Relaxed structures from a DFT study of an O vacancy near the interface of amorphous Al2O3 on ZnO(11-20)

They can include metastable forms and reference structures, such as a clean host or a free molecule. Learned potentials proposed many of the starting structures, and made any amorphous part.

A reaction's end (Al50HO138Zn64, charge +1), relaxed in r2SCAN:
253
Lattice="11.2082 0 0 0 10.4233 0 0 0 24.4161" pbc="T T T"
Zn 7.506 2.721 0.251
O 3.926 7.183 0.523
O 9.67 1.754 0.6
Zn 3.808 5.183 0.613
O 7.548 10.072 0.602
Zn 9.542 10.222 0.595
O 7.535 4.616 0.739
Zn 1.845 2.636 0.797
O 1.849 4.638 0.767
Zn 1.971 7.937 0.772
Zn 7.621 7.951 0.819
O 1.979 9.835 0.829
Zn 3.725 0.096 0.928
O 3.766 2.106 0.855
Zn 9.292 5.264 0.939
O 9.454 7.296 0.852
O 6.696 2.109 2.219
Zn 6.708 0.154 2.301
Zn 10.328 2.548 2.262
O 4.698 4.682 2.302
Zn 6.601 5.245 2.252
Zn 4.799 7.84 2.251
O 4.856 9.827 2.345
Zn 1.013 0.007 2.365
O 1.022 1.996 2.405
Zn 4.856 2.714 2.401
O 10.387 4.547 2.394
O 1.107 7.207 2.445
O 6.66 7.238 2.37
Zn 10.464 7.844 2.433
O 10.362 9.799 2.361
Zn 1.017 5.256 2.469
O 9.459 1.997 3.946
Zn 7.604 2.647 3.855
O 7.571 4.626 3.93
Zn 3.817 5.271 3.947
O 3.889 7.244 3.916
O 7.587 9.847 3.924
Zn 3.883 0.017 3.955
Zn 9.466 0.017 3.973
O 3.882 2.007 3.965
Zn 1.998 2.603 3.997
O 1.974 4.587 4.04
Zn 9.446 5.219 3.996
O 9.462 7.195 4.012
Zn 2.018 7.87 4.036
Zn 7.604 7.867 3.962
O 2.009 9.84 4.004
Zn 6.661 5.231 5.483
Zn 4.819 7.854 5.542
Zn 1.061 0.004 5.61
Zn 6.702 0.079 5.555
O 1.056 1.985 5.621
O 6.724 2.072 5.575
Zn 4.824 2.623 5.567
Zn 10.397 2.603 5.56
O 4.805 4.614 5.551
Zn 0.998 5.209 5.639
O 1.07 7.187 5.637
O 6.685 7.189 5.602
Zn 10.409 7.818 5.614
O 4.848 9.825 5.56
O 10.398 9.802 5.605
O 10.324 4.585 5.652
O 7.64 9.807 7.146
Zn 9.498 0.023 7.241
O 3.91 1.976 7.184
O 9.46 2.014 7.213
Zn 2.029 2.57 7.226
Zn 7.635 2.768 7.176
O 1.989 4.551 7.214
Zn 3.811 5.212 7.152
O 9.472 7.118 7.217
O 3.9 7.182 7.167
Zn 2.024 7.81 7.243
Zn 7.656 7.865 7.185
O 2.03 9.784 7.205
Zn 3.894 10.416 7.17
Zn 9.332 5.144 7.26
Zn 6.605 5.258 8.024
O 4.907 4.582 8.714
O 4.871 9.756 8.75
O 6.777 1.964 8.781
Zn 10.475 2.529 8.824
Zn 4.898 2.588 8.768
O 10.404 4.517 8.818
O 6.723 7.068 8.782
Zn 4.856 7.787 8.784
Zn 10.464 7.752 8.793
O 10.446 9.727 8.822
Zn 1.096 10.384 8.836
Zn 6.731 10.385 8.789
O 1.142 1.945 8.874
Zn 1.088 5.139 8.858
O 1.12 7.121 8.868
H 7.652 4.523 9.517
O 7.693 9.658 10.339
Zn 3.9 10.379 10.348
O 4.008 1.946 10.378
Zn 7.776 2.294 10.418
O 2.077 4.536 10.447
Zn 3.962 5.136 10.376
O 3.964 7.11 10.395
O 9.56 7.069 10.41
Zn 7.68 7.681 10.418
O 2.055 9.703 10.39
O 9.645 1.767 10.45
Zn 2.129 2.541 10.493
O 7.837 4.347 10.45
Zn 2.09 7.737 10.463
Zn 9.716 5.113 10.563
Zn 9.595 10.187 10.562
O 4.93 9.713 11.882
Zn 10.678 2.318 12.035
O 4.938 4.495 12.032
Zn 4.878 7.729 12.036
O 1.351 1.763 12.148
O 6.809 1.783 12.056
Zn 4.906 2.467 12.063
O 10.593 4.304 12.101
Zn 6.811 5.077 12.067
Zn 10.483 7.595 12.093
Zn 6.816 10.165 12.092
Zn 1.217 5.072 12.217
O 6.743 7.045 12.198
O 1.239 7.127 12.232
O 10.561 9.568 12.203
Zn 1.23 10.219 12.152
O 8.048 4.093 13.105
O 8.123 9.212 13.14
O 9.229 6.458 13.154
O 2.696 9.379 13.199
O 2.516 4.137 13.341
O 9.331 1.506 13.414
O 3.77 1.583 13.375
Al 7.786 2.416 13.437
O 3.779 6.754 13.378
Al 4.182 10.296 13.486
Al 4.039 4.998 13.55
Al 7.878 7.526 13.56
Al 2.314 7.731 13.584
Al 9.701 4.795 13.662
Al 2.217 2.38 13.779
Al 9.613 9.908 13.908
O 0.587 2.86 14.354
O 0.219 5.527 14.365
O 5.602 9.95 14.391
O 11.118 0.236 14.609
O 6.807 1.985 14.821
O 4.94 4.215 14.828
O 9.947 8.291 14.821
Al 10.416 1.924 14.853
O 9.527 3.682 15.089
O 1.388 8.104 15.094
Al 11.174 7.053 15.18
Al 1.274 4.325 15.33
O 7.519 7.296 15.304
Al 6.805 0.251 15.377
O 8.565 10.356 15.497
O 2.448 0.366 15.702
O 2.533 2.977 15.749
O 2.729 5.534 15.702
Al 1.012 9.845 15.72
Al 6.179 3.208 15.95
Al 3.799 4.149 16.235
O 6.875 4.848 16.251
O 4.968 7.709 16.315
Al 8.968 7.768 16.267
Al 6.296 6.517 16.416
O 10.139 1.792 16.61
O 10.302 6.634 16.65
Al 9.96 3.547 16.806
Al 3.18 1.499 16.855
O 4.666 2.676 16.909
O 0.36 4.337 16.902
Al 3.433 6.736 16.976
O 6.332 0.071 17.054
Al 9.448 0.156 17.088
O 11.102 9.716 17.208
O 7.291 2.743 17.357
O 4.552 5.367 17.452
Al 5.024 9.118 17.623
O 1.723 6.815 17.733
O 8.701 8.787 17.661
O 3.936 0.062 17.853
Al 7.426 4.579 17.919
Al 0.177 5.906 18.003
O 7.202 6.586 17.988
Al 7.022 1.255 18.227
O 9.193 4.435 18.16
O 2.152 1.613 18.421
O 3.881 7.882 18.407
O 8.671 0.724 18.622
O 2.772 4.169 18.869
Al 7.585 8.089 18.869
Al 11.113 9.037 18.872
Al 4.497 4.508 19.037
Al 1.319 3.058 19.101
O 10.682 7.316 19.133
O 6.141 9.107 19.139
Al 2.831 0.157 19.198
O 6.255 4.18 19.23
Al 2.362 7.661 19.152
O 1.639 9.256 19.311
O 10.858 2.394 19.363
O 0.387 4.761 19.43
Al 9.963 3.955 19.759
O 6.279 1.48 19.912
Al 9.677 1.266 20.086
O 10.388 9.956 20.203
O 8.635 2.781 20.317
Al 5.721 10.262 20.444
Al 6.959 3.139 20.517
O 2.174 6.657 20.499
O 8.145 7.735 20.498
Al 9.793 6.968 20.648
Al 2.307 4.818 20.672
O 3.915 10.318 20.66
O 4.179 4.745 20.785
O 1.763 3.045 20.875
O 9.464 5.239 20.916
O 6.862 4.387 21.808
O 11.02 7.637 21.782
O 6.634 9.662 21.84
O 1.374 0.176 22.042
O 10.13 1.188 21.982
Al 10.87 9.942 21.97
Al 5.271 5.093 22.106
O 5.445 6.854 22.149
Al 7.091 7.794 22.116
Al 1.638 1.983 22.214
Al 1.594 7.104 22.153
Al 3.131 10.126 22.339
O 1.818 5.28 22.374
Al 8.628 4.95 22.505
O 2.92 8.286 22.545
O 3.291 1.591 22.733
O 8.46 6.797 22.796
O 8.765 3.313 23.128
Al 10.105 2.282 23.379
Al 4.566 7.935 23.41
O 0.663 2.789 23.508
O 4.615 4.189 23.513
O 10.155 9.232 23.454
O 6.113 1.587 23.646
O 10.286 5.329 23.609
Al 10.213 7.369 23.561
O 4.505 9.824 23.581
Al 6.35 10.175 23.609
Al 4.543 2.412 23.679
Al 0.829 5.085 23.779
O 6.378 8.261 23.814
O 0.863 6.995 23.928

A reaction's end (Al50HO138Zn64, charge +1), relaxed in r2SCAN:
253
Lattice="11.2082 0 0 0 10.4233 0 0 0 24.4161" pbc="T T T"
Zn 7.508 2.715 0.275
O 3.936 7.179 0.527
O 9.679 1.754 0.604
Zn 3.829 5.178 0.635
O 7.559 10.066 0.6
Zn 9.551 10.221 0.586
Zn 1.855 2.636 0.8
O 1.862 4.64 0.781
O 7.559 4.58 0.844
O 9.461 7.294 0.846
Zn 1.986 7.94 0.766
Zn 7.624 7.939 0.819
O 1.989 9.839 0.83
Zn 3.739 0.091 0.932
O 3.772 2.102 0.86
Zn 9.306 5.261 0.946
O 6.703 2.085 2.233
Zn 10.338 2.577 2.247
Zn 6.72 0.132 2.303
O 4.712 4.668 2.327
Zn 6.622 5.227 2.349
Zn 4.822 7.821 2.252
O 4.868 9.81 2.345
Zn 1.027 0.012 2.366
O 1.026 2.003 2.412
Zn 4.869 2.701 2.402
O 10.406 4.569 2.428
O 1.13 7.215 2.447
O 6.681 7.223 2.379
Zn 10.486 7.84 2.404
O 10.378 9.798 2.353
Zn 1.046 5.263 2.489
Zn 9.456 0.054 3.928
O 9.461 2.027 3.932
Zn 7.598 2.672 3.855
O 3.927 7.22 3.922
O 7.614 9.802 3.912
Zn 3.907 -0.001 3.96
O 3.888 1.988 3.962
Zn 2.025 2.624 3.982
O 7.578 4.635 4.044
Zn 3.88 5.245 4.004
Zn 9.453 5.22 4.035
O 9.503 7.202 4.011
Zn 7.621 7.815 3.982
Zn 2.074 7.861 4.024
O 2.026 9.834 4.001
O 2.004 4.603 4.066
Zn 10.537 7.993 5.448
O 6.692 1.976 5.517
Zn 10.446 2.592 5.51
Zn 6.703 10.414 5.532
Zn 1.127 0.048 5.61
O 1.093 2.02 5.622
Zn 4.816 2.613 5.566
O 4.882 4.591 5.596
O 6.738 7.139 5.631
O 1.097 7.198 5.628
Zn 4.865 7.788 5.555
O 4.852 9.768 5.561
O 10.43 9.927 5.58
O 10.325 4.611 5.722
Zn 1.024 5.214 5.672
Zn 6.782 5.147 5.75
H 9.792 6.45 7.01
Zn 9.516 0.043 7.242
O 3.918 1.944 7.182
O 9.475 2.075 7.204
Zn 7.525 2.526 7.157
Zn 2.059 2.598 7.238
O 2.036 4.572 7.233
Zn 3.902 5.189 7.203
O 3.922 7.162 7.176
O 9.598 7.384 7.173
Zn 2.061 7.796 7.246
Zn 7.605 7.851 7.22
O 2.042 9.774 7.203
O 7.668 9.804 7.156
Zn 3.92 10.383 7.178
Zn 9.119 4.45 7.28
Zn 6.849 5.074 8.565
O 6.734 1.896 8.799
Zn 4.869 2.567 8.789
O 4.936 4.546 8.763
O 10.39 4.489 8.78
O 6.775 7.069 8.812
Zn 4.894 7.733 8.793
O 4.873 9.712 8.759
O 10.453 9.804 8.844
Zn 6.729 10.338 8.825
Zn 1.135 10.391 8.838
O 1.165 1.946 8.87
Zn 10.508 2.487 8.886
Zn 1.063 5.136 8.852
O 1.134 7.122 8.865
Zn 10.538 7.85 8.915
O 7.672 4.486 10.244
O 3.987 1.92 10.391
Zn 7.728 2.51 10.39
O 2.055 4.537 10.442
Zn 3.949 5.115 10.388
O 3.975 7.092 10.4
O 9.574 7.066 10.401
O 7.703 9.644 10.356
O 2.053 9.688 10.395
Zn 3.903 10.356 10.354
O 9.579 1.821 10.464
Zn 2.127 2.547 10.512
Zn 9.546 5.072 10.49
Zn 2.112 7.723 10.473
Zn 7.691 7.676 10.462
Zn 9.563 10.251 10.593
Zn 6.816 5.065 11.944
O 4.93 9.713 11.894
O 6.8 1.805 12.024
Zn 10.654 2.355 12.04
O 10.547 4.339 12.047
O 4.92 4.489 12.038
Zn 4.878 7.727 12.046
O 1.322 1.766 12.141
Zn 4.898 2.468 12.069
Zn 10.475 7.589 12.093
Zn 6.814 10.197 12.078
Zn 1.179 5.078 12.204
O 6.731 7.045 12.204
O 1.233 7.135 12.225
O 10.542 9.573 12.199
Zn 1.213 10.22 12.152
O 8.032 4.101 13.058
O 9.213 6.482 13.161
O 8.096 9.228 13.152
O 2.682 9.383 13.197
O 2.491 4.149 13.341
O 9.311 1.511 13.408
O 3.747 1.586 13.371
Al 7.767 2.429 13.413
O 3.768 6.758 13.381
Al 4.028 5 13.546
Al 4.167 10.301 13.49
Al 9.67 4.807 13.625
Al 7.852 7.535 13.562
Al 2.303 7.734 13.583
Al 2.198 2.387 13.775
Al 9.595 9.919 13.906
O 0.563 2.872 14.335
O 0.203 5.537 14.337
O 5.572 9.959 14.413
O 11.103 0.248 14.605
Al 10.395 1.935 14.841
O 6.794 1.994 14.805
O 4.919 4.211 14.828
O 9.937 8.311 14.822
O 9.502 3.699 15.062
O 1.37 8.108 15.088
Al 11.152 7.058 15.162
Al 1.262 4.34 15.303
O 7.51 7.312 15.311
Al 6.792 0.261 15.376
O 8.554 10.368 15.503
O 2.431 0.366 15.705
O 2.51 2.979 15.739
O 2.717 5.541 15.698
Al 0.994 9.849 15.713
Al 6.158 3.213 15.938
Al 3.778 4.149 16.23
O 6.859 4.853 16.244
O 4.957 7.709 16.317
Al 8.961 7.789 16.266
Al 6.291 6.524 16.414
O 10.123 1.816 16.601
O 10.291 6.646 16.641
Al 9.946 3.574 16.777
Al 3.165 1.5 16.853
O 4.644 2.677 16.905
O 0.344 4.359 16.872
Al 3.425 6.738 16.975
O 6.324 0.072 17.056
Al 9.442 0.178 17.086
O 11.09 9.733 17.21
O 7.266 2.744 17.348
O 4.533 5.363 17.453
Al 5.016 9.12 17.622
O 1.718 6.82 17.731
O 8.694 8.792 17.67
O 3.926 0.063 17.853
Al 7.409 4.577 17.911
Al 0.171 5.911 17.986
O 7.188 6.585 17.991
O 9.176 4.431 18.147
Al 7.011 1.258 18.224
O 2.145 1.618 18.428
O 3.872 7.885 18.411
O 8.665 0.736 18.62
O 2.763 4.171 18.886
Al 7.578 8.086 18.871
Al 11.101 9.046 18.87
Al 4.489 4.507 19.036
Al 1.31 3.062 19.112
O 10.681 7.322 19.126
O 6.134 9.106 19.141
Al 2.824 0.157 19.198
O 6.246 4.179 19.229
Al 2.352 7.661 19.152
O 1.629 9.258 19.314
O 10.854 2.39 19.372
O 0.369 4.759 19.405
Al 9.953 3.954 19.742
O 6.273 1.48 19.913
Al 9.667 1.27 20.088
O 10.379 9.96 20.21
O 8.628 2.785 20.321
Al 5.717 10.261 20.444
Al 6.95 3.139 20.513
O 2.17 6.654 20.5
O 8.144 7.729 20.501
Al 9.796 6.963 20.637
Al 2.32 4.818 20.684
O 3.91 10.318 20.662
O 4.184 4.739 20.791
O 1.752 3.055 20.886
O 9.463 5.236 20.908
O 6.863 4.386 21.808
O 11.018 7.612 21.784
O 6.633 9.66 21.84
O 1.373 0.183 22.047
O 10.125 1.2 21.99
Al 10.868 9.96 21.973
Al 5.273 5.092 22.111
Al 7.093 7.79 22.116
Al 1.64 1.989 22.222
O 5.445 6.853 22.152
Al 1.595 7.102 22.155
Al 3.131 10.128 22.341
O 1.835 5.282 22.386
Al 8.63 4.948 22.491
O 2.92 8.287 22.549
O 3.295 1.595 22.736
O 8.452 6.783 22.805
O 8.758 3.326 23.151
Al 10.104 2.295 23.386
Al 4.568 7.934 23.411
O 10.159 9.228 23.447
O 0.667 2.794 23.518
O 4.627 4.189 23.524
O 10.297 5.326 23.615
Al 10.217 7.362 23.553
O 4.508 9.824 23.581
Al 6.356 10.172 23.61
O 6.119 1.585 23.656
Al 4.549 2.411 23.683
Al 0.842 5.089 23.789
O 6.381 8.26 23.817
O 0.869 6.997 23.933

A reaction's end (Al50HO138Zn64, charge +1), relaxed in r2SCAN:
253
Lattice="11.2082 0 0 0 10.4233 0 0 0 24.4161" pbc="T T T"
Zn 7.503 2.746 0.283
O 3.945 7.194 0.527
O 9.691 1.76 0.611
Zn 3.837 5.194 0.639
O 7.564 10.076 0.594
Zn 9.558 10.228 0.591
Zn 1.861 2.647 0.803
O 1.873 4.648 0.78
O 9.476 7.308 0.846
Zn 1.993 7.944 0.767
Zn 7.637 7.931 0.783
O 1.997 9.844 0.831
Zn 3.743 0.104 0.928
O 3.78 2.115 0.864
O 7.579 4.59 0.913
Zn 9.327 5.274 0.941
O 6.701 2.129 2.235
Zn 6.714 0.181 2.272
Zn 10.352 2.579 2.256
O 4.727 4.702 2.334
Zn 4.822 7.838 2.252
O 4.876 9.827 2.344
Zn 1.032 0.013 2.367
O 1.038 2.003 2.411
Zn 4.862 2.737 2.406
O 10.414 4.572 2.425
Zn 6.632 5.255 2.401
O 1.14 7.205 2.441
O 6.693 7.256 2.373
Zn 10.508 7.844 2.415
O 10.38 9.801 2.358
Zn 1.06 5.253 2.499
Zn 7.64 2.671 3.833
Zn 7.727 8.014 3.827
Zn 3.892 0.021 3.943
O 9.486 2.033 3.948
O 3.918 7.235 3.921
O 7.621 9.949 3.913
Zn 9.523 0.06 3.972
O 3.893 2.004 3.958
Zn 2.011 2.613 4.002
Zn 9.445 5.22 4.024
Zn 3.914 5.255 4.029
O 9.489 7.202 3.995
Zn 2.039 7.859 4.036
O 2.028 9.83 4.001
O 2.049 4.593 4.057
O 7.546 4.673 4.149
H 6.715 6.468 5.204
O 6.705 7.391 5.503
Zn 6.715 0.085 5.564
O 1.093 1.973 5.624
O 6.737 2.11 5.586
Zn 4.776 2.573 5.588
Zn 10.442 2.602 5.569
O 4.923 4.579 5.615
O 10.39 4.577 5.64
O 1.097 7.177 5.635
Zn 10.439 7.795 5.612
Zn 4.739 7.91 5.556
O 10.426 9.779 5.586
O 4.856 9.863 5.566
Zn 1.089 10.415 5.618
Zn 1.063 5.198 5.66
Zn 6.867 4.49 5.975
O 7.644 9.777 7.14
O 3.909 1.946 7.208
O 9.545 1.925 7.208
Zn 2.037 2.572 7.249
O 2.053 4.549 7.231
Zn 9.358 5.1 7.237
Zn 3.912 5.185 7.206
O 9.482 7.086 7.199
O 3.92 7.166 7.163
O 2.036 9.754 7.21
Zn 3.893 10.394 7.209
Zn 9.532 10.362 7.243
Zn 7.722 2.538 7.278
Zn 2.037 7.778 7.261
Zn 7.677 7.823 7.253
Zn 6.828 5.058 8.563
O 6.754 1.881 8.811
Zn 10.493 2.509 8.848
Zn 4.893 2.56 8.801
O 4.916 4.537 8.778
O 10.417 4.488 8.788
O 6.746 7.053 8.795
Zn 4.88 7.729 8.799
Zn 10.464 7.711 8.81
O 4.869 9.705 8.762
O 10.45 9.69 8.841
Zn 6.729 10.322 8.819
Zn 1.098 10.357 8.845
O 1.151 1.916 8.878
Zn 1.09 5.115 8.863
O 1.124 7.097 8.867
O 7.672 4.466 10.226
O 7.7 9.621 10.347
O 9.591 1.791 10.442
O 3.994 1.907 10.394
Zn 7.744 2.488 10.409
Zn 3.941 5.107 10.402
O 9.557 7.034 10.405
O 3.959 7.086 10.401
Zn 7.685 7.653 10.449
O 2.05 9.681 10.397
Zn 3.897 10.345 10.362
Zn 2.126 2.52 10.506
O 2.059 4.511 10.457
Zn 9.549 5.046 10.492
Zn 2.088 7.716 10.47
Zn 9.573 10.211 10.564
Zn 6.819 5.053 11.932
O 4.931 9.702 11.897
O 6.801 1.791 12.03
Zn 10.652 2.332 12.021
O 10.547 4.317 12.05
O 4.924 4.479 12.042
Zn 4.874 7.717 12.043
O 1.322 1.755 12.146
Zn 4.899 2.457 12.071
Zn 10.469 7.579 12.073
Zn 6.818 10.183 12.068
Zn 1.176 5.064 12.209
O 6.73 7.032 12.2
O 1.228 7.123 12.227
O 10.539 9.561 12.196
Zn 1.209 10.208 12.155
O 8.033 4.09 13.048
O 9.216 6.474 13.167
O 8.093 9.219 13.151
O 2.681 9.375 13.199
O 2.492 4.142 13.349
O 9.313 1.503 13.405
O 3.747 1.577 13.374
Al 7.769 2.421 13.417
O 3.767 6.749 13.38
Al 4.03 4.992 13.548
Al 4.167 10.292 13.492
Al 9.671 4.797 13.622
Al 7.852 7.526 13.558
Al 2.301 7.724 13.581
Al 2.196 2.378 13.771
Al 9.595 9.912 13.899
O 0.568 2.864 14.344
O 0.205 5.526 14.337
O 5.568 9.954 14.422
O 11.103 0.24 14.603
Al 10.397 1.927 14.839
O 6.795 1.991 14.809
O 4.921 4.207 14.832
O 9.936 8.309 14.82
O 9.499 3.692 15.06
O 1.367 8.1 15.086
Al 11.147 7.051 15.152
Al 1.266 4.333 15.304
O 7.509 7.311 15.31
Al 6.792 0.257 15.375
O 8.553 10.365 15.502
O 2.43 0.36 15.713
O 2.515 2.975 15.749
O 2.718 5.538 15.702
Al 0.993 9.842 15.712
Al 6.159 3.213 15.939
Al 3.78 4.149 16.234
O 6.86 4.854 16.242
O 4.958 7.71 16.318
Al 8.961 7.79 16.263
Al 6.291 6.525 16.413
O 10.123 1.812 16.599
O 10.29 6.644 16.638
Al 9.946 3.57 16.774
Al 3.165 1.501 16.854
O 4.649 2.68 16.914
O 0.345 4.356 16.873
Al 3.426 6.739 16.973
O 6.327 0.073 17.058
Al 9.441 0.176 17.084
O 11.09 9.734 17.211
O 7.271 2.748 17.349
O 4.537 5.367 17.454
Al 5.016 9.123 17.62
O 1.719 6.823 17.73
O 8.694 8.793 17.669
O 3.93 0.069 17.857
Al 7.412 4.581 17.908
Al 0.173 5.914 17.979
O 7.188 6.586 17.992
O 9.178 4.433 18.145
Al 7.013 1.261 18.221
O 2.146 1.623 18.431
O 3.872 7.889 18.41
O 8.666 0.738 18.622
O 2.764 4.178 18.886
Al 7.578 8.088 18.869
Al 11.105 9.056 18.872
Al 4.493 4.508 19.033
Al 1.311 3.069 19.108
O 10.685 7.331 19.123
O 6.135 9.107 19.143
Al 2.826 0.164 19.199
O 6.25 4.184 19.229
Al 2.352 7.666 19.15
O 1.632 9.264 19.319
O 10.854 2.397 19.371
O 0.369 4.767 19.404
Al 9.956 3.961 19.739
O 6.276 1.486 19.911
Al 9.668 1.278 20.086
O 10.384 9.971 20.216
O 8.632 2.792 20.327
Al 5.717 10.268 20.44
Al 6.952 3.145 20.51
O 2.175 6.66 20.5
O 8.149 7.734 20.501
Al 9.803 6.97 20.631
Al 2.324 4.824 20.681
O 3.911 10.33 20.664
O 4.188 4.741 20.789
O 1.751 3.064 20.885
O 9.464 5.244 20.905
O 6.867 4.392 21.808
O 11.021 7.609 21.785
O 6.637 9.671 21.836
O 10.125 1.218 21.996
Al 10.87 9.981 21.977
O 1.374 0.199 22.054
Al 5.276 5.101 22.108
O 5.447 6.862 22.148
Al 7.094 7.799 22.109
Al 1.641 2.005 22.225
Al 1.601 7.108 22.154
Al 3.133 10.141 22.341
O 1.847 5.288 22.387
Al 8.632 4.96 22.484
O 2.923 8.299 22.548
O 3.296 1.611 22.741
O 8.446 6.789 22.814
O 8.756 3.348 23.175
Al 10.104 2.311 23.394
Al 4.57 7.946 23.406
O 10.166 9.237 23.446
O 0.668 2.817 23.519
O 4.638 4.203 23.529
O 10.305 5.339 23.609
Al 10.231 7.37 23.551
O 4.512 9.838 23.579
Al 6.36 10.185 23.604
O 6.123 1.599 23.662
Al 4.553 2.425 23.685
Al 0.851 5.089 23.787
O 6.381 8.273 23.809
O 0.879 7.003 23.932
